Relaxed structures from a DFT study of a Si dangling bond (backed by two Si and one Ge) near the interface of SiO2 on Si0.5Ge0.5(001) strained to Si

They can include metastable forms and reference structures, such as a clean host or a free molecule. Learned potentials proposed many of the starting structures, and made any amorphous part.

A reaction's end (Ge44H7O70Si89, net moment 1 μB), relaxed in r2SCAN:
210
Lattice="10.8886 0 0 0 10.8886 0 0.5626 0.159 30.5215" pbc="T T T"
O 8.351 2.551 0.218
Si 3.725 9.421 0.236
Si 1.617 7.087 0.534
Si 4.427 4.175 0.609
H 4.988 8.713 0.565
Si 1.364 1.212 0.716
Si 7.21 1.477 0.754
Si 9.442 3.66 0.789
Si 7.602 7.343 0.774
Si 9.198 9.118 0.802
Si 2.811 5.424 1.818
Si 8.355 5.422 1.937
Ge 5.723 2.806 2.043
Ge 0.162 8.214 2.006
Si 2.862 10.811 1.964
Si 8.276 10.813 2.134
Ge 0.133 2.596 2.164
Ge 5.952 7.992 2.304
Ge 4.244 1.357 3.332
Ge 4.195 6.721 3.343
Si 1.558 4.083 3.362
Ge 9.707 6.759 3.421
Si 1.543 9.528 3.431
Si 7.052 4.143 3.461
Ge 9.64 1.251 3.561
Si 7.008 9.569 3.633
Si 2.912 2.745 4.761
Ge 0.198 5.382 4.839
Ge 5.583 5.395 4.846
Si 2.908 8.166 4.77
Si 8.347 2.753 4.859
Si 8.397 8.168 4.877
Ge 0.18 10.789 4.921
Ge 5.557 10.91 4.898
Ge 1.577 1.372 6.215
Si 4.228 4.036 6.244
Ge 1.601 6.791 6.222
Ge 6.998 6.804 6.235
Si 4.193 9.502 6.236
Ge 7.003 1.389 6.271
Si 9.695 4.056 6.257
Si 9.703 9.46 6.327
Si 2.906 5.393 7.641
Si 8.332 5.393 7.627
Ge 5.612 8.2 7.647
Si 2.869 10.847 7.631
Ge 0.191 2.73 7.664
Ge 5.622 2.753 7.683
Ge 0.225 8.147 7.687
Si 8.337 10.847 7.653
Ge 4.213 1.338 9.029
Ge 9.684 6.751 9.04
Ge 9.671 1.339 9.073
Si 1.579 4.065 9.058
Si 7.021 4.085 9.075
Ge 4.235 6.791 9.063
Si 1.568 9.52 9.075
Si 6.987 9.535 9.06
Si 8.335 8.157 10.402
Si 2.92 2.732 10.453
Si 8.341 2.742 10.482
Ge 5.637 5.41 10.481
Ge 11.066 5.366 10.461
Si 2.902 8.195 10.472
Ge 11.06 10.832 10.486
Ge 5.586 10.874 10.458
Si 9.627 9.471 11.823
Ge 1.595 1.348 11.864
Ge 6.945 1.393 11.881
Si 4.253 4.062 11.872
Si 9.698 4.054 11.895
Ge 1.57 6.769 11.851
Ge 7.04 6.806 11.877
Si 4.212 9.557 11.875
Ge 10.987 8.106 13.214
Ge 5.625 8.234 13.216
Si 8.248 10.794 13.178
Ge 11.103 2.716 13.274
Si 2.94 5.402 13.26
Si 8.374 5.406 13.293
Si 2.898 10.877 13.33
Ge 5.593 2.786 13.378
Ge 9.631 1.237 14.505
Ge 4.298 6.839 14.631
Si 1.486 9.433 14.557
Si 1.623 4.068 14.661
Si 7.05 4.14 14.748
Si 6.948 9.532 14.684
Ge 4.204 1.388 14.828
Ge 9.67 6.772 14.768
Si 10.963 10.712 15.862
Si 8.404 2.649 15.969
Si 2.828 8.156 15.968
Ge 11.157 5.377 16.097
Ge 5.847 5.701 16.128
Si 8.296 8.229 16.093
Si 3.054 2.987 16.223
Ge 5.647 10.881 16.185
O 1.112 0.889 16.554
Si 10.107 3.6 17.25
Si 7.347 1.159 17.427
Si 4.263 4.592 17.364
Si 1.859 6.57 17.399
Si 3.998 9.598 17.354
Si 9.471 9.747 17.376
Si 0.835 1.993 17.709
O 2.329 2.643 17.713
Ge 6.966 7.179 17.784
O 3.098 5.625 17.914
O 8.442 10.921 17.922
H 3.08 10.549 18.042
O 5.046 3.964 18.647
H 9.677 3.988 18.605
O 6.846 2.004 18.732
O 1.141 7.194 18.721
O 10.031 8.954 18.702
Si 5.349 8.548 18.888
O 0.36 1.177 19.023
Si 6.358 3.398 19.394
O 7.578 4.475 19.436
O 9.624 6.407 19.476
Si 10.669 7.658 19.45
Si 8.039 6.03 19.662
O 5.95 9.843 19.727
O 4.75 7.529 20.037
Si 10.953 1.23 20.608
O 5.889 3.096 20.895
O 11.078 8.128 20.943
O 9.36 1.178 20.959
O 0.704 2.606 21.134
O 7.763 6.346 21.247
Si 5.655 10.407 21.223
O 0.729 10.776 21.244
O 4.661 0.788 21.287
O 3.29 2.985 21.502
Si 4.565 7.671 21.645
Si 4.74 2.343 21.738
O 7.058 10.903 21.828
O 1.607 4.972 21.884
Si 10.953 9.44 21.881
Si 1.806 3.352 22.042
O 3.039 7.283 22.013
Si 8.616 0.26 22.083
O 4.955 9.196 22.054
O 9.369 9.715 22.111
O 5.518 6.658 22.458
Si 7.021 6.122 22.677
Si 2.327 6.077 22.823
O 7.013 4.562 23.135
O 5.231 2.527 23.274
O 0.788 9.17 23.29
O 8.767 0.984 23.512
O 1.534 2.821 23.541
O 3.468 5.25 23.621
O 1.308 6.682 23.917
O 7.68 6.994 23.875
Si 6.229 3.506 24.097
H 1.998 3.217 24.287
Si 0.646 8.056 24.448
O 9.994 7.772 24.755
O 7.245 2.573 24.938
Si 8.116 1.209 24.965
O 5.359 4.367 25.157
Si 3.93 5.109 25.154
Si 8.562 7.235 25.21
O 7.202 10.802 25.359
O 2.767 4.169 25.797
O 4.035 6.566 25.83
O 1.344 8.592 25.783
O 9.346 1.394 25.996
O 8.717 5.821 25.998
O 5.413 8.855 26.103
O 7.933 8.374 26.201
H 2.757 10.631 26.309
Si 6.848 9.578 26.367
O 0.787 2.629 26.648
Si 4.543 7.702 26.865
Si 2.122 9.452 26.906
Si 10.173 2.201 27.118
Si 2.038 3.548 27.099
O 9.38 3.585 27.424
Si 8.937 5.148 27.456
O 3.259 8.446 27.51
O 3.126 2.637 27.873
O 5.124 4.371 27.904
O 6.823 10.228 27.866
O 1.579 4.788 28.018
O 5.448 6.967 27.994
O 1.072 9.94 28.041
O 5.553 1.7 28.102
O 7.546 5.24 28.249
O 10.113 6.002 28.209
O 10.335 1.167 28.365
Si 4.593 2.951 28.474
Si 6.012 5.57 28.592
Si 6.048 0.354 28.872
Si 11.41 5.466 29.029
H 8.156 8.034 29.123
Si 11.031 10.765 29.072
O 4.709 10.517 29.468
O 7.608 7.526 29.734
O 9.934 9.744 29.723
O 1.289 6.653 29.807
O 7.077 0.814 30.036
O 10.889 4.322 30.034
O 4.513 3.155 30.081
O 5.774 5.455 30.202
H 2.541 2.29 30.283
O 0.999 0.349 30.351
O 3.194 8.395 30.441

A reaction's end (Ge44H7O70Si89, net moment 1 μB), relaxed in HSE06:
210
Lattice="10.8886 0 0 0 10.8886 0 0.5626 0.159 30.5215" pbc="T T T"
O 2.864 8.142 0.133
O 8.379 2.651 0.263
Si 4.416 4.163 0.644
Si 1.701 7.065 0.597
Si 3.937 9.299 0.626
Si 1.348 1.23 0.74
Si 7.276 1.538 0.771
Si 9.183 9.112 0.826
Si 9.444 3.76 0.865
Si 7.588 7.352 0.901
Si 2.811 5.387 1.884
Ge 5.631 8.202 1.933
Ge 0.174 8.211 1.999
Si 2.826 10.85 2.024
Ge 5.73 2.803 2.065
Si 8.334 5.468 2.056
Si 8.272 10.827 2.138
Ge 0.111 2.611 2.195
Ge 4.219 6.753 3.318
Ge 4.233 1.376 3.37
Si 1.551 4.064 3.406
Si 7.036 4.138 3.512
Ge 9.741 6.772 3.455
Si 1.517 9.535 3.461
Si 6.885 9.526 3.48
Ge 9.621 1.255 3.583
Si 2.902 2.75 4.798
Ge 5.566 5.424 4.848
Si 2.901 8.163 4.765
Si 8.317 8.176 4.79
Si 8.335 2.749 4.888
Ge 0.209 5.378 4.875
Ge 0.153 10.792 4.942
Ge 5.553 10.887 4.875
Ge 1.558 1.371 6.233
Si 4.202 4.072 6.248
Ge 1.598 6.802 6.238
Ge 6.989 6.816 6.231
Si 4.174 9.506 6.23
Ge 6.975 1.377 6.269
Si 9.684 4.06 6.273
Si 9.614 9.465 6.279
Si 8.315 5.399 7.626
Ge 0.161 8.157 7.645
Ge 5.592 8.206 7.641
Si 2.851 10.842 7.633
Ge 0.172 2.732 7.677
Ge 5.596 2.764 7.666
Si 2.89 5.409 7.662
Si 8.304 10.848 7.656
Ge 4.189 1.349 9.021
Ge 9.66 6.758 9.038
Si 1.521 9.518 9.049
Ge 9.646 1.338 9.074
Si 1.561 4.071 9.065
Si 6.998 4.087 9.064
Ge 4.222 6.801 9.071
Si 6.962 9.538 9.064
Si 8.312 8.161 10.4
Si 2.898 2.737 10.452
Si 8.314 2.747 10.475
Ge 5.621 5.411 10.478
Ge 11.044 5.375 10.459
Si 2.863 8.202 10.454
Ge 11.037 10.832 10.481
Ge 5.563 10.884 10.452
Si 9.605 9.474 11.819
Ge 1.572 1.349 11.857
Ge 6.922 1.398 11.88
Si 4.231 4.065 11.867
Si 9.669 4.06 11.883
Ge 1.549 6.775 11.85
Ge 7.019 6.809 11.875
Si 4.174 9.567 11.856
Ge 10.965 8.113 13.213
Ge 5.59 8.24 13.196
Si 8.228 10.795 13.171
Ge 11.076 2.721 13.259
Si 2.921 5.405 13.252
Si 8.351 5.408 13.287
Si 2.874 10.88 13.324
Ge 5.566 2.789 13.375
Ge 9.613 1.242 14.497
Si 1.599 4.069 14.644
Ge 4.273 6.846 14.622
Si 1.467 9.441 14.558
Si 7.025 4.145 14.738
Si 6.917 9.535 14.665
Ge 4.176 1.389 14.825
Ge 9.645 6.775 14.759
Si 10.939 10.715 15.857
Si 8.379 2.652 15.951
Si 2.809 8.161 15.966
Ge 11.137 5.379 16.077
Ge 5.822 5.708 16.115
Si 8.258 8.228 16.073
Si 3.019 2.989 16.213
Ge 5.624 10.879 16.175
O 1.077 0.868 16.589
Si 10.082 3.604 17.225
Si 4.234 4.593 17.347
Si 7.325 1.163 17.409
Si 1.836 6.57 17.386
Si 3.984 9.595 17.357
Si 9.435 9.743 17.35
Si 0.802 2 17.712
O 2.293 2.65 17.699
Ge 6.943 7.179 17.774
O 3.075 5.627 17.899
O 8.419 10.925 17.897
H 3.069 10.549 18.041
O 5.027 3.964 18.621
H 9.645 4.006 18.573
O 6.825 2.012 18.71
O 1.113 7.195 18.702
O 10 8.943 18.666
Si 5.338 8.553 18.895
O 11.214 1.227 19.049
Si 6.332 3.4 19.375
O 7.552 4.475 19.423
Si 10.643 7.662 19.428
O 9.604 6.409 19.466
Si 8.022 6.025 19.646
O 5.932 9.848 19.735
O 4.761 7.532 20.05
Si 10.931 1.247 20.633
O 5.854 3.101 20.873
O 11.053 8.148 20.914
O 9.345 1.189 21.005
O 0.68 2.611 21.179
O 7.753 6.337 21.231
Si 5.645 10.41 21.229
O 0.709 10.784 21.242
O 4.657 0.791 21.298
O 3.269 2.973 21.522
Si 4.726 2.347 21.737
Si 4.575 7.677 21.654
O 7.05 10.891 21.838
O 1.601 4.969 21.911
Si 10.94 9.443 21.87
O 3.056 7.266 22.012
Si 8.602 0.254 22.11
Si 1.794 3.351 22.071
O 4.938 9.206 22.061
O 9.361 9.716 22.124
O 5.544 6.695 22.484
Si 7.038 6.124 22.671
Si 2.338 6.074 22.831
O 6.997 4.568 23.126
O 5.23 2.538 23.266
O 0.783 9.161 23.271
O 8.739 0.951 23.553
O 1.531 2.826 23.571
O 3.47 5.242 23.629
O 1.343 6.697 23.931
O 7.75 6.962 23.86
Si 6.218 3.521 24.091
H 1.989 3.225 24.314
Si 0.679 8.071 24.45
O 10.044 7.751 24.795
O 7.24 2.601 24.933
Si 8.091 1.232 24.993
O 5.353 4.372 25.16
Si 3.927 5.115 25.161
Si 8.592 7.246 25.206
O 7.135 10.865 25.418
O 2.771 4.19 25.833
O 4.04 6.577 25.821
O 1.394 8.642 25.761
O 9.317 1.434 26.025
O 8.712 5.871 26.066
O 7.95 8.444 26.101
O 5.421 8.843 26.207
Si 6.848 9.596 26.381
H 2.827 10.625 26.404
O 0.79 2.642 26.65
Si 4.54 7.661 26.911
Si 2.147 9.442 26.941
Si 10.181 2.218 27.134
Si 2.034 3.558 27.122
O 9.424 3.622 27.457
Si 8.967 5.177 27.507
O 3.251 8.401 27.553
O 3.105 2.639 27.9
O 5.252 4.184 27.926
O 6.905 10.204 27.908
O 5.416 6.834 27.996
O 1.067 9.92 28.05
O 1.565 4.779 28.056
O 5.374 1.478 28.259
O 7.593 5.243 28.336
O 10.149 6.047 28.251
O 10.357 1.167 28.362
Si 4.568 2.851 28.545
Si 6.023 5.458 28.598
H 8.9 7.743 28.791
H 7.801 8.805 28.808
Si 6.145 0.263 29.004
O 7.97 7.875 29.008
Si 0.571 5.524 29.079
Si 11.048 10.768 29.086
O 1.415 6.699 29.799
O 9.957 9.762 29.756
O 5.106 10.216 29.818
O 7.243 0.92 29.978
O 4.47 3.145 30.131
O 10.912 4.459 30.143
O 5.755 5.415 30.2
O 1.032 0.362 30.342
H 2.53 2.32 30.326

A reaction's end (Ge44H7O70Si89, net moment 1 μB), relaxed in HSE06:
210
Lattice="10.8886 0 0 0 10.8886 0 0.5626 0.159 30.5215" pbc="T T T"
O 2.891 8.143 0.146
O 8.38 2.649 0.273
Si 7.877 7.31 0.532
Si 4.429 4.163 0.619
Si 1.719 7.073 0.593
Si 3.982 9.277 0.635
Si 1.383 1.237 0.731
Si 7.285 1.534 0.791
Si 9.231 9.217 0.831
Si 9.423 3.78 0.863
Si 2.827 5.396 1.878
Si 8.251 5.467 2.041
Ge 0.189 8.239 1.986
Ge 5.652 8.17 1.987
Si 2.842 10.84 2.04
Ge 5.716 2.799 2.059
Ge 0.117 2.619 2.18
Si 8.285 10.862 2.18
Ge 4.198 6.765 3.345
Ge 4.229 1.378 3.377
Si 1.552 4.075 3.391
Ge 9.702 6.796 3.405
Si 6.992 4.146 3.522
Si 1.519 9.537 3.472
Si 6.904 9.526 3.496
Ge 9.632 1.295 3.604
Si 2.893 2.758 4.804
Ge 0.17 5.389 4.835
Si 2.879 8.165 4.797
Si 8.323 8.182 4.812
Si 8.318 2.771 4.899
Ge 5.535 5.43 4.872
Ge 0.152 10.804 4.949
Ge 5.541 10.88 4.88
Ge 1.557 1.377 6.242
Ge 1.555 6.797 6.234
Ge 6.98 6.818 6.238
Si 4.167 9.505 6.244
Ge 6.965 1.377 6.269
Si 4.184 4.072 6.267
Si 9.671 4.078 6.273
Si 9.617 9.478 6.291
Si 8.306 5.407 7.638
Si 2.847 10.849 7.646
Ge 0.163 2.741 7.676
Ge 5.584 2.762 7.674
Si 2.86 5.41 7.665
Ge 0.148 8.161 7.661
Ge 5.587 8.207 7.654
Si 8.294 10.855 7.663
Ge 4.182 1.353 9.036
Ge 9.636 1.346 9.077
Si 1.545 4.073 9.075
Si 6.989 4.088 9.069
Ge 4.203 6.803 9.071
Ge 9.646 6.765 9.053
Si 1.515 9.521 9.058
Si 6.953 9.543 9.073
Si 8.299 8.167 10.413
Si 2.887 2.74 10.463
Si 8.305 2.751 10.483
Ge 5.605 5.412 10.479
Ge 11.031 5.379 10.47
Si 2.855 8.205 10.463
Ge 11.027 10.838 10.485
Ge 5.555 10.887 10.464
Si 9.597 9.479 11.827
Ge 1.562 1.35 11.865
Ge 6.915 1.401 11.889
Si 4.222 4.068 11.875
Si 9.659 4.062 11.893
Ge 1.541 6.777 11.858
Ge 7.004 6.81 11.88
Si 4.166 9.568 11.866
Ge 10.957 8.115 13.219
Ge 5.581 8.24 13.206
Si 8.22 10.797 13.181
Ge 11.066 2.722 13.268
Si 2.913 5.408 13.26
Si 8.339 5.41 13.293
Si 2.865 10.881 13.333
Ge 5.558 2.791 13.383
Ge 9.604 1.243 14.507
Si 1.592 4.07 14.65
Ge 4.266 6.845 14.632
Si 1.459 9.44 14.566
Si 7.017 4.145 14.748
Si 6.91 9.534 14.674
Ge 4.169 1.389 14.832
Ge 9.636 6.776 14.765
Si 10.933 10.716 15.866
Si 8.371 2.653 15.962
Si 2.801 8.162 15.973
Ge 11.129 5.379 16.083
Ge 5.818 5.709 16.125
Si 8.254 8.229 16.082
Si 3.015 2.991 16.217
Ge 5.616 10.878 16.182
O 1.075 0.873 16.586
Si 10.077 3.603 17.233
Si 7.316 1.161 17.419
Si 4.229 4.594 17.354
Si 1.829 6.569 17.391
Si 3.978 9.592 17.365
Si 9.431 9.744 17.361
Si 0.801 2 17.715
O 2.291 2.652 17.702
Ge 6.943 7.175 17.784
O 3.067 5.627 17.903
O 8.413 10.924 17.904
H 3.064 10.545 18.051
O 5.019 3.962 18.628
H 9.643 4.005 18.582
O 6.813 2.009 18.718
O 1.105 7.194 18.706
O 9.993 8.941 18.676
Si 5.335 8.547 18.9
O 11.22 1.219 19.049
Si 6.323 3.397 19.385
O 7.545 4.471 19.426
Si 10.638 7.66 19.437
O 9.598 6.406 19.474
Si 8.019 6.018 19.662
O 5.931 9.841 19.735
O 4.761 7.523 20.052
Si 10.938 1.237 20.633
O 5.846 3.101 20.882
O 11.052 8.142 20.921
O 9.349 1.176 20.993
O 0.685 2.599 21.183
O 7.757 6.317 21.248
Si 5.651 10.398 21.234
O 0.718 10.775 21.241
O 4.664 0.78 21.303
O 3.268 2.951 21.551
Si 4.578 7.664 21.658
Si 4.731 2.333 21.753
O 7.059 10.876 21.834
O 1.607 4.961 21.896
Si 10.949 9.438 21.878
O 3.056 7.263 22.011
Si 8.609 0.25 22.109
Si 1.791 3.345 22.081
O 4.948 9.192 22.064
O 9.373 9.715 22.137
O 5.541 6.673 22.482
Si 7.036 6.111 22.689
Si 2.336 6.066 22.823
O 7.005 4.557 23.158
O 5.25 2.514 23.276
O 0.802 9.156 23.273
O 8.743 0.969 23.538
O 1.508 2.843 23.585
O 3.47 5.232 23.618
O 1.331 6.681 23.917
O 7.733 6.974 23.87
Si 6.227 3.497 24.114
H 1.937 3.267 24.332
Si 0.681 8.059 24.447
O 10.036 7.768 24.773
Si 8.13 1.219 25
O 7.238 2.568 24.961
Si 3.935 5.129 25.15
O 5.338 4.345 25.167
Si 8.604 7.223 25.209
O 7.237 10.814 25.442
O 4.086 6.602 25.773
O 1.404 8.605 25.761
O 2.756 4.265 25.852
O 9.388 1.447 25.988
O 8.748 5.814 26.005
O 7.972 8.361 26.19
O 5.463 8.849 26.207
Si 6.906 9.565 26.422
H 2.844 10.597 26.364
O 0.834 2.681 26.677
Si 4.579 7.661 26.892
Si 2.17 9.42 26.923
Si 10.218 2.233 27.121
Si 2.107 3.555 27.149
O 9.404 3.599 27.455
Si 9.043 5.181 27.467
O 3.283 8.389 27.537
O 3.244 2.621 27.806
O 5.436 4.153 27.934
O 6.951 10.16 27.936
O 5.447 6.808 27.962
O 1.095 9.916 28.03
O 10.318 5.995 28.082
O 1.705 4.692 28.207
O 10.398 1.183 28.344
O 5.473 1.456 28.279
O 7.709 5.392 28.35
Si 4.679 2.841 28.515
Si 6.118 5.482 28.608
Si 6.207 0.216 29.025
H 7.796 8.075 29.02
Si 0.626 5.52 29.075
Si 11.09 10.786 29.057
O 1.458 6.707 29.79
O 7.36 7.786 29.827
O 9.983 9.833 29.761
O 5.122 10.223 29.843
O 7.289 0.871 30.02
O 4.488 3.16 30.092
O 10.861 4.518 30.147
O 5.813 5.399 30.205
O 1.107 0.381 30.294
H 9.604 6.871 30.294
H 2.582 2.357 30.359
